Relaxed structures from a DFT study of interstitial Al at the Si core of the basal 90° Shockley partial in SiC (P63mc)

They can include metastable forms and reference structures, such as a clean host or a free molecule. Learned potentials proposed many of the starting structures, and made any amorphous part.

The defect in the dipole's cell (AlC448Si448, charge +2, net moment 1 μB), relaxed in r2SCAN:
897
Lattice="19.5527 -20.1928 -1.5565 17.7566 20.1928 1.5522 0 0 12.3107" pbc="T T T"
Si 8.973 -2.385 -0.185
C 8.889 -5.503 -0.063
C 17.584 -17.964 -0.014
Si 19.379 -17.34 -0.01
C 19.458 -15.448 -0.011
Si 15.948 -14.789 -0.011
Si 21.248 -14.824 -0.012
C 15.973 -12.901 -0.011
C 21.285 -12.921 -0.014
Si 14.211 -12.266 -0.012
Si 19.514 -12.288 -0.012
Si 24.854 -12.315 -0.021
C 14.205 -10.397 -0.013
C 19.52 -10.396 -0.012
C 24.866 -10.4 -0.015
Si 12.43 -9.785 -0.014
Si 17.742 -9.765 -0.011
Si 23.083 -9.763 -0.013
Si 28.435 -9.77 -0.018
C 12.41 -7.914 -0.019
C 17.718 -7.873 -0.01
C 23.074 -7.849 -0.01
C 28.444 -7.835 -0.012
Si 8.882 -7.35 -0.035
Si 14.169 -7.28 -0.012
Si 19.485 -7.245 -0.01
Si 24.855 -7.215 -0.013
Si 30.24 -7.219 -0.022
C 14.127 -5.404 -0.009
C 19.431 -5.353 -0.008
C 24.827 -5.297 -0.008
C 30.267 -5.298 -0.028
Si 10.642 -4.885 -0.019
Si 5.41 -4.811 -0.022
Si 15.869 -4.748 -0.006
Si 21.191 -4.714 -0.012
Si 26.62 -4.659 0.005
Si 32.092 -4.696 -0.016
C 10.651 -3.055 -0.009
C 5.492 -2.926 -0.019
C 15.769 -2.857 0.001
C 21.072 -2.815 -0.017
C 32.174 -2.785 -0.022
C 26.576 -2.731 0.05
Si 13.982 -2.253 0.003
Si 3.793 -2.238 0.01
Si 19.249 -2.199 -0.008
Si 24.649 -2.118 0.015
Si 30.402 -2.112 -0.049
C 13.781 -0.366 0.028
C 19.05 -0.313 -0.002
C 36.014 -0.303 -0.006
C 4.057 -0.346 0.071
Si 5.934 0.243 0.123
Si 11.986 0.23 0.071
Si 27.177 0.57 0.326
Si 9.404 0.204 1.201
Si 25.025 0.559 1.315
C 8.072 -3.027 1.363
C 8.967 2.096 1.413
C 20.235 -17.979 1.533
C 22.122 -15.466 1.529
C 16.812 -15.429 1.527
Si 23.923 -14.853 1.521
Si 18.591 -14.806 1.527
C 13.331 -12.872 1.528
C 18.625 -12.911 1.527
C 23.955 -12.94 1.521
Si 16.86 -12.277 1.527
Si 22.18 -12.299 1.525
C 11.549 -10.406 1.526
C 16.86 -10.396 1.527
C 22.19 -10.396 1.526
C 27.54 -10.411 1.521
Si 9.772 -9.802 1.523
Si 15.085 -9.772 1.527
Si 20.406 -9.766 1.528
Si 25.761 -9.764 1.524
C 9.764 -7.94 1.511
C 15.061 -7.891 1.526
C 20.387 -7.865 1.53
C 25.762 -7.834 1.528
Si 11.528 -7.321 1.526
Si 16.821 -7.256 1.529
Si 22.16 -7.238 1.528
Si 27.552 -7.205 1.531
C 6.256 -5.455 1.515
C 11.507 -5.462 1.529
C 16.768 -5.371 1.532
C 22.109 -5.34 1.53
C 27.56 -5.268 1.54
Si 8.029 -4.875 1.457
Si 13.238 -4.785 1.53
Si 18.519 -4.728 1.531
Si 23.876 -4.707 1.519
Si 29.404 -4.684 1.525
C 2.891 -2.871 1.541
C 13.165 -2.895 1.542
C 18.405 -2.834 1.534
C 23.738 -2.805 1.513
C 29.495 -2.775 1.518
Si 6.373 -2.357 1.526
Si 11.393 -2.31 1.526
Si 16.599 -2.216 1.542
Si 21.896 -2.178 1.523
Si 27.727 -2.205 1.482
Si 33.129 -2.174 1.523
C 21.686 -0.293 1.533
C 33.364 -0.28 1.499
Si 19.874 0.332 1.542
Si 35.173 0.339 1.523
Si 29.95 0.418 1.537
C 19.72 2.222 1.543
Si 5.185 2.796 1.544
Si 10.751 2.757 1.515
Si 16.148 2.823 1.546
Si 21.457 2.872 1.537
Si 31.877 2.906 1.544
C 5.25 4.697 1.535
C 10.688 4.66 1.53
C 16.066 4.713 1.543
C 21.395 4.751 1.546
C 31.927 4.787 1.544
Si 7.058 5.305 1.508
Si 12.468 5.315 1.539
Si 17.834 5.357 1.543
Si 28.431 5.473 1.545
C 7.078 7.229 1.525
C 12.444 7.226 1.54
C 17.798 7.251 1.543
C 23.118 7.285 1.547
C 28.427 7.33 1.542
Si 10.656 7.849 1.536
Si 16.012 7.87 1.542
Si 21.339 7.891 1.544
Si 26.651 7.925 1.547
C 10.659 9.77 1.54
C 16.008 9.764 1.543
C 21.329 9.766 1.542
C 26.644 9.78 1.538
Si 14.231 10.399 1.542
Si 19.558 10.398 1.543
Si 24.867 10.388 1.54
C 14.253 12.308 1.544
C 19.573 12.287 1.544
C 24.865 12.252 1.535
Si 16.044 12.928 1.545
Si 21.348 12.9 1.542
C 16.098 14.824 1.547
C 21.39 14.781 1.542
Si 17.897 15.449 1.548
C 11.153 -0.42 1.592
C 1.347 -0.317 1.55
C 16.386 -0.331 1.559
Si 3.156 0.303 1.567
Si 14.562 0.286 1.583
C 3.356 2.194 1.551
C 14.379 2.179 1.55
C 30.092 2.302 1.562
C 24.911 2.388 1.555
Si 26.669 3.006 1.592
C 26.667 4.851 1.573
Si 23.142 5.412 1.55
C 18.008 17.346 1.555
Si 16.264 17.994 1.551
C 6.746 -0.522 1.758
C 28.132 -0.232 1.766
C 8.276 -0.526 2.471
Al 26.353 -0.72 2.762
Si 8.807 -2.356 2.906
Si 8.882 -7.337 3.045
C 8.877 -5.478 3.02
Si 10.616 -4.829 3.049
C 24.365 -0.246 3.048
C 30.83 -0.246 3.021
Si 7.942 2.718 2.971
C 7.955 4.641 3.025
C 17.581 -17.962 3.066
Si 19.376 -17.339 3.07
C 19.456 -15.447 3.067
Si 15.961 -14.773 3.068
Si 21.246 -14.823 3.066
C 15.98 -12.892 3.067
C 21.284 -12.921 3.064
Si 14.213 -12.269 3.069
Si 19.513 -12.289 3.066
Si 24.856 -12.317 3.057
C 14.207 -10.4 3.067
C 19.519 -10.397 3.067
C 24.867 -10.401 3.063
Si 12.432 -9.789 3.065
Si 17.74 -9.767 3.067
Si 23.084 -9.763 3.065
Si 28.435 -9.77 3.062
C 12.417 -7.924 3.06
C 17.717 -7.874 3.068
C 23.075 -7.847 3.068
C 28.444 -7.834 3.071
Si 14.171 -7.281 3.063
Si 19.483 -7.247 3.069
Si 24.856 -7.215 3.067
Si 30.241 -7.219 3.073
C 14.13 -5.405 3.065
C 19.428 -5.355 3.071
C 24.825 -5.283 3.068
C 30.269 -5.294 3.081
Si 5.41 -4.817 3.064
Si 15.869 -4.746 3.071
Si 21.187 -4.718 3.07
Si 26.619 -4.662 3.069
Si 32.1 -4.703 3.072
C 5.497 -2.94 3.072
C 10.574 -2.935 3.056
C 15.766 -2.853 3.079
C 21.067 -2.82 3.072
C 32.188 -2.803 3.078
C 26.59 -2.688 3.079
Si 3.788 -2.247 3.08
Si 13.973 -2.246 3.086
Si 19.243 -2.2 3.075
Si 24.491 -2.222 3.064
Si 30.434 -2.113 3.07
C 13.695 -0.365 3.14
C 3.974 -0.349 3.11
C 19.036 -0.315 3.075
C 36.005 -0.301 3.074
Si 5.767 0.24 3.146
Si 0.511 0.322 3.093
Si 17.233 0.313 3.087
Si 22.493 0.374 3.066
Si 32.588 0.367 3.05
C 6.07 2.131 3.067
C 11.661 2.121 3.086
C 17.066 2.205 3.083
C 22.348 2.249 3.085
C 32.72 2.259 3.077
Si 2.493 2.83 3.092
Si 13.449 2.783 3.09
Si 18.816 2.847 3.08
Si 24.057 2.944 3.097
Si 34.5 2.876 3.076
Si 29.314 3.048 3.092
C 13.376 4.681 3.08
C 18.739 4.731 3.082
C 24.029 4.805 3.101
C 29.311 4.878 3.085
Si 9.759 5.277 3.064
Si 15.155 5.336 3.082
Si 20.495 5.378 3.083
Si 25.781 5.457 3.105
Si 31.086 5.456 3.082
C 9.759 7.207 3.074
C 15.122 7.239 3.082
C 20.463 7.263 3.083
C 25.77 7.316 3.09
Si 7.979 7.857 3.068
Si 13.333 7.858 3.081
Si 18.681 7.88 3.082
Si 23.992 7.91 3.086
Si 29.313 7.929 3.082
C 13.333 9.766 3.082
C 18.673 9.766 3.082
C 23.983 9.772 3.08
Si 11.556 10.412 3.079
Si 16.899 10.399 3.082
Si 22.21 10.394 3.081
C 11.571 12.34 3.082
C 16.92 12.297 3.083
C 22.217 12.271 3.08
Si 13.372 12.946 3.082
Si 18.702 12.918 3.083
Si 23.99 12.871 3.073
C 18.755 14.808 3.086
C 13.415 14.851 3.083
Si 20.542 15.428 3.084
Si 15.23 15.465 3.085
C 15.332 17.365 3.088
Si 18.916 17.98 3.094
Si 11.816 0.22 3.187
C 27.551 2.428 3.154
Si 28.039 0.714 3.54
Si 8.339 0.214 4.293
C 8.057 -3.006 4.496
Si 30.076 0.56 4.512
C 8.796 2.082 4.502
C 20.235 -17.978 4.607
C 22.122 -15.464 4.603
C 16.81 -15.432 4.607
Si 23.922 -14.851 4.596
Si 18.591 -14.807 4.608
C 13.324 -12.885 4.607
C 18.625 -12.912 4.606
C 23.954 -12.939 4.596
Si 16.86 -12.278 4.608
Si 22.18 -12.298 4.602
C 11.55 -10.406 4.604
C 16.86 -10.396 4.607
C 22.191 -10.395 4.604
C 27.539 -10.411 4.598
Si 9.773 -9.803 4.599
Si 15.084 -9.771 4.606
Si 20.407 -9.766 4.606
Si 25.761 -9.762 4.602
C 9.765 -7.942 4.584
C 15.06 -7.889 4.605
C 20.388 -7.864 4.607
C 25.761 -7.831 4.606
Si 11.527 -7.319 4.59
Si 16.82 -7.256 4.607
Si 22.162 -7.236 4.608
Si 27.546 -7.195 4.61
C 6.257 -5.461 4.597
C 11.505 -5.456 4.582
C 16.767 -5.371 4.61
C 22.114 -5.336 4.61
C 27.535 -5.241 4.619
Si 8.02 -4.866 4.556
Si 13.245 -4.796 4.604
Si 18.518 -4.729 4.611
Si 23.883 -4.703 4.621
Si 29.352 -4.628 4.607
C 2.893 -2.865 4.621
C 13.179 -2.917 4.614
C 18.403 -2.835 4.616
C 23.76 -2.794 4.637
C 29.353 -2.636 4.606
Si 11.412 -2.363 4.626
Si 6.377 -2.298 4.609
Si 16.6 -2.216 4.619
Si 21.895 -2.178 4.619
Si 33.141 -2.175 4.609
C 1.362 -0.317 4.641
C 16.399 -0.331 4.626
C 21.668 -0.297 4.593
C 33.369 -0.281 4.608
Si 14.587 0.288 4.641
Si 19.863 0.331 4.609
Si 35.174 0.34 4.617
C 3.37 2.189 4.634
C 14.395 2.181 4.624
C 19.714 2.221 4.619
C 24.953 2.306 4.635
C 30.166 2.41 4.625
Si 10.681 2.684 4.599
Si 5.205 2.781 4.627
Si 16.155 2.826 4.622
Si 21.449 2.873 4.624
Si 31.921 2.955 4.621
C 10.655 4.619 4.61
C 5.257 4.687 4.615
C 16.071 4.715 4.62
C 21.392 4.752 4.623
C 31.95 4.819 4.62
Si 7.065 5.291 4.587
Si 12.451 5.295 4.616
Si 17.836 5.359 4.621
Si 23.135 5.424 4.629
Si 28.43 5.464 4.635
C 7.081 7.221 4.603
C 12.436 7.215 4.617
C 17.799 7.252 4.621
C 23.114 7.293 4.625
C 28.427 7.324 4.624
Si 10.653 7.85 4.613
Si 16.013 7.87 4.62
Si 21.337 7.895 4.622
Si 26.651 7.923 4.627
C 10.659 9.771 4.617
C 16.008 9.765 4.62
C 21.327 9.768 4.62
C 26.643 9.778 4.616
Si 14.232 10.402 4.619
Si 19.557 10.398 4.621
Si 24.868 10.39 4.617
C 14.253 12.311 4.621
C 19.572 12.287 4.622
C 24.867 12.257 4.612
Si 16.044 12.929 4.622
Si 21.347 12.899 4.62
C 16.098 14.825 4.624
C 21.389 14.779 4.621
Si 17.897 15.451 4.625
C 18.007 17.349 4.632
Si 16.261 17.995 4.629
Si 27.454 -2.124 4.715
C 6.594 -0.402 4.688
C 26.886 -0.229 4.708
Si 3.184 0.298 4.667
Si 25.037 0.446 4.667
Si 26.668 3.005 4.682
C 26.662 4.848 4.651
C 11.022 -0.533 4.836
C 9.481 -0.554 5.513
Si 8.973 -2.385 5.971
C 17.586 -17.964 6.143
Si 19.379 -17.341 6.147
C 19.458 -15.448 6.146
Si 15.945 -14.791 6.145
Si 21.248 -14.824 6.144
C 15.972 -12.903 6.144
C 21.285 -12.921 6.142
Si 14.209 -12.27 6.145
Si 19.514 -12.289 6.144
Si 24.854 -12.315 6.135
C 14.205 -10.399 6.143
C 19.52 -10.396 6.145
C 24.866 -10.4 6.14
Si 12.429 -9.785 6.142
Si 17.742 -9.765 6.145
Si 23.083 -9.762 6.143
Si 28.435 -9.769 6.138
C 12.41 -7.914 6.137
C 17.718 -7.873 6.146
C 23.075 -7.847 6.146
C 28.444 -7.833 6.143
Si 8.882 -7.35 6.12
Si 14.169 -7.28 6.144
Si 19.484 -7.245 6.147
Si 24.856 -7.212 6.149
Si 30.24 -7.216 6.137
C 8.889 -5.503 6.092
C 14.127 -5.404 6.147
C 19.43 -5.354 6.149
C 30.265 -5.292 6.132
Si 10.642 -4.885 6.136
Si 5.41 -4.811 6.134
Si 15.869 -4.748 6.15
Si 32.092 -4.696 6.142
C 10.651 -3.055 6.146
C 5.491 -2.926 6.136
C 32.172 -2.787 6.138
Si 30.399 -2.114 6.137
C 24.215 -0.272 6.126
C 30.668 -0.22 6.097
Si 22.46 0.353 6.141
Si 32.531 0.377 6.135
C 11.687 2.122 6.142
Si 7.953 2.722 6.09
C 7.959 4.645 6.125
Si 9.759 5.28 6.144
Si 7.979 7.857 6.145
C 24.828 -5.29 6.154
Si 21.188 -4.715 6.152
Si 26.616 -4.634 6.186
C 15.769 -2.857 6.158
C 21.066 -2.817 6.157
C 26.562 -2.68 6.241
Si 13.982 -2.253 6.159
Si 3.792 -2.238 6.166
Si 19.244 -2.199 6.157
Si 24.629 -2.126 6.181
C 13.78 -0.366 6.183
C 4.056 -0.345 6.226
C 19.043 -0.313 6.16
C 36.016 -0.303 6.151
Si 11.986 0.229 6.226
Si 0.507 0.324 6.168
Si 17.227 0.313 6.17
C 6.1 2.14 6.183
C 17.063 2.204 6.164
C 22.343 2.246 6.154
C 27.52 2.349 6.214
C 32.71 2.26 6.158
Si 2.49 2.834 6.167
Si 13.461 2.795 6.153
Si 18.816 2.844 6.162
Si 34.496 2.873 6.161
Si 24.053 2.952 6.167
Si 29.281 2.96 6.18
C 13.381 4.688 6.155
C 18.739 4.73 6.161
C 24.026 4.809 6.162
C 29.295 4.824 6.168
Si 15.157 5.339 6.157
Si 20.495 5.377 6.163
Si 31.071 5.434 6.161
Si 25.78 5.456 6.184
C 9.759 7.21 6.151
C 15.124 7.24 6.158
C 20.463 7.263 6.161
C 25.769 7.315 6.168
Si 13.334 7.857 6.155
Si 18.681 7.88 6.16
Si 23.992 7.91 6.164
Si 29.313 7.929 6.161
C 13.335 9.764 6.157
C 18.672 9.765 6.16
C 23.983 9.772 6.157
Si 11.558 10.408 6.157
Si 16.899 10.399 6.16
Si 22.21 10.393 6.159
C 11.577 12.329 6.161
C 16.92 12.298 6.161
C 22.217 12.271 6.157
Si 13.375 12.943 6.162
Si 18.702 12.919 6.161
Si 23.991 12.868 6.153
C 13.422 14.846 6.165
C 18.755 14.809 6.163
Si 20.542 15.431 6.163
Si 15.233 15.464 6.165
C 15.34 17.364 6.168
Si 18.918 17.98 6.174
Si 5.934 0.243 6.278
Si 27.155 0.55 6.528
Si 9.404 0.204 7.357
C 8.072 -3.027 7.518
Si 8.029 -4.875 7.612
Si 25.067 0.536 7.57
C 8.967 2.096 7.568
C 20.236 -17.98 7.689
C 22.122 -15.466 7.684
C 16.809 -15.431 7.682
Si 23.923 -14.853 7.677
Si 18.589 -14.807 7.683
C 13.327 -12.88 7.684
C 18.624 -12.912 7.682
C 23.955 -12.94 7.676
Si 16.859 -12.279 7.682
Si 22.18 -12.298 7.68
C 11.549 -10.408 7.682
C 16.86 -10.397 7.682
C 22.191 -10.396 7.682
C 27.54 -10.411 7.675
Si 9.773 -9.803 7.679
Si 15.084 -9.773 7.682
Si 20.408 -9.765 7.683
Si 25.761 -9.763 7.679
C 9.764 -7.941 7.667
C 15.061 -7.892 7.681
C 20.39 -7.863 7.685
C 25.763 -7.836 7.684
Si 11.528 -7.321 7.681
Si 16.82 -7.256 7.685
Si 22.163 -7.232 7.686
Si 27.551 -7.199 7.686
C 6.256 -5.455 7.671
C 11.507 -5.462 7.684
C 16.768 -5.371 7.688
C 22.115 -5.333 7.688
C 27.558 -5.271 7.695
Si 13.238 -4.785 7.685
Si 18.518 -4.728 7.689
Si 23.885 -4.685 7.694
Si 29.39 -4.664 7.685
C 2.891 -2.871 7.696
C 13.164 -2.895 7.697
C 18.403 -2.835 7.695
C 23.772 -2.786 7.696
C 29.458 -2.76 7.685
Si 6.373 -2.357 7.681
Si 11.392 -2.309 7.681
Si 16.599 -2.216 7.7
Si 21.925 -2.179 7.695
Si 33.13 -2.176 7.684
C 11.153 -0.42 7.748
C 1.347 -0.317 7.707
C 16.384 -0.331 7.716
C 21.683 -0.296 7.693
C 33.371 -0.282 7.663
Si 3.156 0.303 7.723
Si 14.561 0.286 7.74
Si 19.878 0.33 7.701
Si 35.175 0.338 7.683
Si 29.938 0.402 7.684
C 3.356 2.194 7.706
C 14.379 2.179 7.706
C 19.721 2.221 7.699
C 30.088 2.291 7.713
C 24.914 2.384 7.706
Si 5.185 2.796 7.699
Si 10.751 2.757 7.67
Si 16.147 2.823 7.702
Si 21.46 2.87 7.7
Si 31.869 2.901 7.701
C 5.25 4.697 7.69
C 10.688 4.66 7.685
C 16.066 4.713 7.698
C 21.395 4.75 7.702
C 26.667 4.847 7.726
C 31.924 4.782 7.698
Si 7.058 5.305 7.663
Si 12.468 5.315 7.694
Si 17.834 5.357 7.699
Si 23.142 5.412 7.71
Si 28.429 5.466 7.705
C 7.078 7.229 7.681
C 12.444 7.226 7.695
C 17.798 7.251 7.699
C 23.118 7.285 7.703
C 28.427 7.325 7.698
Si 10.655 7.85 7.692
Si 16.012 7.87 7.698
Si 21.339 7.892 7.7
Si 26.652 7.923 7.704
C 10.659 9.771 7.695
C 16.008 9.765 7.698
C 21.329 9.766 7.698
C 26.644 9.78 7.694
Si 14.231 10.399 7.698
Si 19.558 10.398 7.698
Si 24.867 10.387 7.695
C 14.254 12.308 7.7
C 19.573 12.287 7.699
C 24.866 12.252 7.69
Si 16.044 12.928 7.7
Si 21.348 12.9 7.697
C 16.099 14.823 7.703
C 21.39 14.781 7.698
Si 17.897 15.449 7.704
C 18.009 17.346 7.71
Si 16.265 17.994 7.707
Si 27.67 -2.097 7.764
Si 26.664 2.999 7.758
C 6.745 -0.522 7.913
C 28.157 -0.238 7.866
C 8.276 -0.526 8.627
Si 8.807 -2.356 9.061
Si 7.942 2.718 9.126
C 17.578 -17.963 9.221
Si 19.373 -17.34 9.225
C 19.455 -15.448 9.222
Si 15.955 -14.778 9.222
Si 21.245 -14.823 9.221
C 15.978 -12.896 9.222
C 21.283 -12.921 9.219
Si 14.212 -12.271 9.223
Si 19.513 -12.288 9.221
Si 24.856 -12.317 9.212
C 14.207 -10.401 9.222
C 19.52 -10.396 9.222
C 24.867 -10.402 9.217
Si 12.432 -9.79 9.219
Si 17.741 -9.766 9.222
Si 23.084 -9.762 9.22
Si 28.435 -9.769 9.216
C 12.417 -7.924 9.215
C 17.718 -7.874 9.223
C 23.076 -7.847 9.223
C 28.445 -7.838 9.223
Si 8.882 -7.337 9.2
Si 14.171 -7.281 9.219
Si 19.485 -7.244 9.224
Si 24.857 -7.21 9.222
Si 30.239 -7.215 9.226
C 8.877 -5.478 9.175
C 14.13 -5.405 9.22
C 19.431 -5.353 9.227
C 24.832 -5.294 9.223
C 30.266 -5.293 9.234
Si 5.41 -4.817 9.22
Si 10.616 -4.829 9.205
Si 15.868 -4.746 9.227
Si 21.192 -4.713 9.227
Si 32.095 -4.702 9.226
Si 26.622 -4.634 9.223
C 5.497 -2.94 9.228
C 10.573 -2.936 9.212
C 15.764 -2.853 9.235
C 21.076 -2.819 9.229
C 32.188 -2.804 9.231
C 26.574 -2.695 9.22
Si 3.788 -2.248 9.236
Si 13.972 -2.247 9.242
Si 19.252 -2.2 9.232
Si 24.681 -2.125 9.204
Si 30.425 -2.115 9.222
C 19.037 -0.316 9.23
C 36.005 -0.302 9.233
C 24.414 -0.24 9.158
C 30.821 -0.249 9.173
Si 0.511 0.322 9.25
Si 17.235 0.312 9.243
Si 22.544 0.363 9.209
Si 32.571 0.364 9.209
C 6.07 2.131 9.222
C 11.66 2.121 9.241
C 17.067 2.205 9.238
C 22.354 2.247 9.238
C 32.714 2.256 9.232
Si 2.493 2.83 9.248
Si 13.449 2.783 9.245
Si 18.817 2.846 9.236
Si 34.494 2.874 9.232
Si 29.282 3.006 9.249
C 7.955 4.641 9.181
C 13.376 4.681 9.236
C 18.739 4.731 9.237
C 29.302 4.853 9.238
Si 9.759 5.277 9.22
Si 15.154 5.336 9.238
Si 20.496 5.378 9.239
Si 31.075 5.442 9.238
C 9.759 7.207 9.229
C 15.122 7.239 9.237
C 20.463 7.263 9.238
C 25.771 7.313 9.245
Si 7.979 7.857 9.223
Si 13.333 7.858 9.236
Si 18.681 7.88 9.237
Si 23.993 7.909 9.241
Si 29.313 7.925 9.238
C 13.333 9.766 9.237
C 18.673 9.765 9.237
C 23.984 9.772 9.235
Si 11.556 10.413 9.235
Si 16.899 10.399 9.237
Si 22.211 10.393 9.236
C 11.571 12.34 9.237
C 16.92 12.297 9.239
C 22.217 12.271 9.235
Si 13.371 12.946 9.237
Si 18.702 12.918 9.239
Si 23.99 12.871 9.229
C 13.416 14.849 9.238
C 18.756 14.808 9.241
Si 20.542 15.428 9.239
Si 15.23 15.465 9.241
C 15.334 17.364 9.243
Si 18.917 17.979 9.25
C 13.694 -0.365 9.296
C 3.974 -0.35 9.265
Si 5.767 0.24 9.301
Si 11.815 0.22 9.343
C 27.528 2.376 9.3
Si 24.068 2.935 9.259
C 24.032 4.801 9.256
Si 25.783 5.451 9.262
Si 27.878 0.566 9.589
Si 8.339 0.214 10.448
Si 29.972 0.544 10.626
C 9.765 -7.943 10.739
Si 11.527 -7.319 10.745
C 11.505 -5.456 10.737
Si 8.02 -4.866 10.711
C 8.057 -3.006 10.651
C 21.683 -0.296 10.734
C 8.796 2.082 10.658
Si 7.065 5.292 10.742
C 20.234 -17.978 10.762
C 22.121 -15.464 10.758
C 16.808 -15.433 10.761
Si 23.922 -14.851 10.751
Si 18.589 -14.808 10.762
C 13.326 -12.883 10.763
C 18.624 -12.912 10.761
C 23.954 -12.939 10.751
Si 16.86 -12.278 10.761
Si 22.18 -12.298 10.757
C 11.55 -10.406 10.758
C 16.86 -10.396 10.761
C 22.191 -10.396 10.759
C 27.54 -10.412 10.753
Si 9.773 -9.803 10.753
Si 15.085 -9.771 10.76
Si 20.408 -9.764 10.76
Si 25.761 -9.763 10.756
C 15.06 -7.889 10.759
C 20.391 -7.861 10.762
C 25.762 -7.836 10.76
Si 16.82 -7.256 10.762
Si 22.166 -7.229 10.761
Si 27.548 -7.197 10.76
C 6.257 -5.461 10.752
C 16.768 -5.371 10.765
C 22.123 -5.327 10.763
C 27.54 -5.262 10.767
Si 13.244 -4.796 10.759
Si 18.518 -4.728 10.765
Si 23.898 -4.677 10.758
Si 29.346 -4.621 10.757
C 2.893 -2.865 10.776
C 13.178 -2.917 10.769
C 18.403 -2.835 10.768
C 23.814 -2.771 10.759
C 29.344 -2.638 10.755
Si 11.411 -2.363 10.782
Si 6.377 -2.298 10.764
Si 16.601 -2.217 10.773
Si 21.942 -2.176 10.759
Si 33.14 -2.175 10.76
Si 27.397 -2.081 10.8
C 6.594 -0.402 10.843
C 1.363 -0.317 10.797
C 16.4 -0.331 10.78
C 33.36 -0.282 10.764
Si 3.184 0.298 10.822
Si 14.588 0.288 10.796
Si 19.877 0.329 10.757
Si 35.167 0.34 10.773
Si 25.12 0.394 10.752
C 3.37 2.188 10.79
C 14.395 2.181 10.779
C 19.717 2.22 10.773
C 24.961 2.286 10.79
C 30.145 2.39 10.776
Si 10.681 2.684 10.754
Si 5.205 2.781 10.783
Si 16.156 2.826 10.777
Si 21.455 2.87 10.772
Si 31.9 2.942 10.772
Si 26.672 2.985 10.825
C 10.655 4.619 10.765
C 5.258 4.687 10.77
C 16.071 4.715 10.775
C 21.393 4.752 10.777
C 26.666 4.838 10.803
C 31.943 4.81 10.774
Si 12.451 5.294 10.771
Si 17.836 5.359 10.776
Si 23.137 5.422 10.781
Si 28.43 5.457 10.786
C 7.081 7.221 10.758
C 12.436 7.215 10.772
C 17.799 7.252 10.776
C 23.115 7.292 10.779
C 28.428 7.319 10.779
Si 10.654 7.85 10.769
Si 16.013 7.87 10.775
Si 21.338 7.894 10.777
Si 26.653 7.921 10.781
C 10.659 9.77 10.772
C 16.008 9.765 10.775
C 21.328 9.768 10.775
C 26.644 9.777 10.771
Si 14.232 10.402 10.775
Si 19.557 10.398 10.776
Si 24.868 10.389 10.772
C 14.253 12.31 10.776
C 19.572 12.287 10.777
C 24.867 12.256 10.767
Si 16.044 12.929 10.777
Si 21.347 12.899 10.775
C 16.098 14.824 10.779
C 21.389 14.779 10.776
Si 17.897 15.45 10.781
C 18.008 17.349 10.787
Si 16.262 17.994 10.784
C 26.897 -0.249 10.946
C 11.022 -0.533 10.991
C 9.481 -0.554 11.668
C 24.207 -0.276 12.229
C 30.627 -0.216 12.243
Si 7.953 2.722 12.245
Si 0.506 0.323 12.322
Si 17.23 0.313 12.322
Si 22.464 0.355 12.276
Si 32.506 0.378 12.281
C 6.1 2.14 12.339
C 11.687 2.122 12.297
C 17.064 2.204 12.319
C 22.343 2.248 12.309
C 32.702 2.259 12.311
Si 2.49 2.833 12.322
Si 13.461 2.795 12.309
Si 18.817 2.844 12.314
Si 24.058 2.948 12.304
Si 34.491 2.872 12.313
Si 29.286 2.966 12.326
C 7.959 4.645 12.28
C 13.381 4.688 12.311
C 18.739 4.729 12.315
C 24.029 4.807 12.315
C 29.301 4.83 12.325
Si 9.759 5.28 12.299
Si 15.158 5.339 12.312
Si 20.496 5.377 12.316
Si 31.072 5.436 12.315
Si 25.783 5.452 12.334
C 9.76 7.209 12.306
C 15.124 7.24 12.313
C 20.463 7.263 12.316
C 25.77 7.313 12.322
Si 7.979 7.857 12.3
Si 13.335 7.857 12.31
Si 18.681 7.88 12.315
Si 23.993 7.909 12.318
Si 29.314 7.928 12.314
C 13.335 9.764 12.312
C 18.673 9.765 12.315
C 23.984 9.772 12.312
Si 11.558 10.408 12.311
Si 16.899 10.399 12.315
Si 22.211 10.393 12.314
C 11.577 12.328 12.314
C 16.92 12.297 12.316
C 22.217 12.27 12.313
Si 13.374 12.943 12.316
Si 18.702 12.919 12.316
Si 23.991 12.868 12.308
C 13.421 14.846 12.319
C 18.755 14.809 12.318
Si 20.542 15.43 12.318
Si 15.232 15.464 12.319
C 15.34 17.364 12.323
Si 18.918 17.98 12.33
C 27.533 2.37 12.377
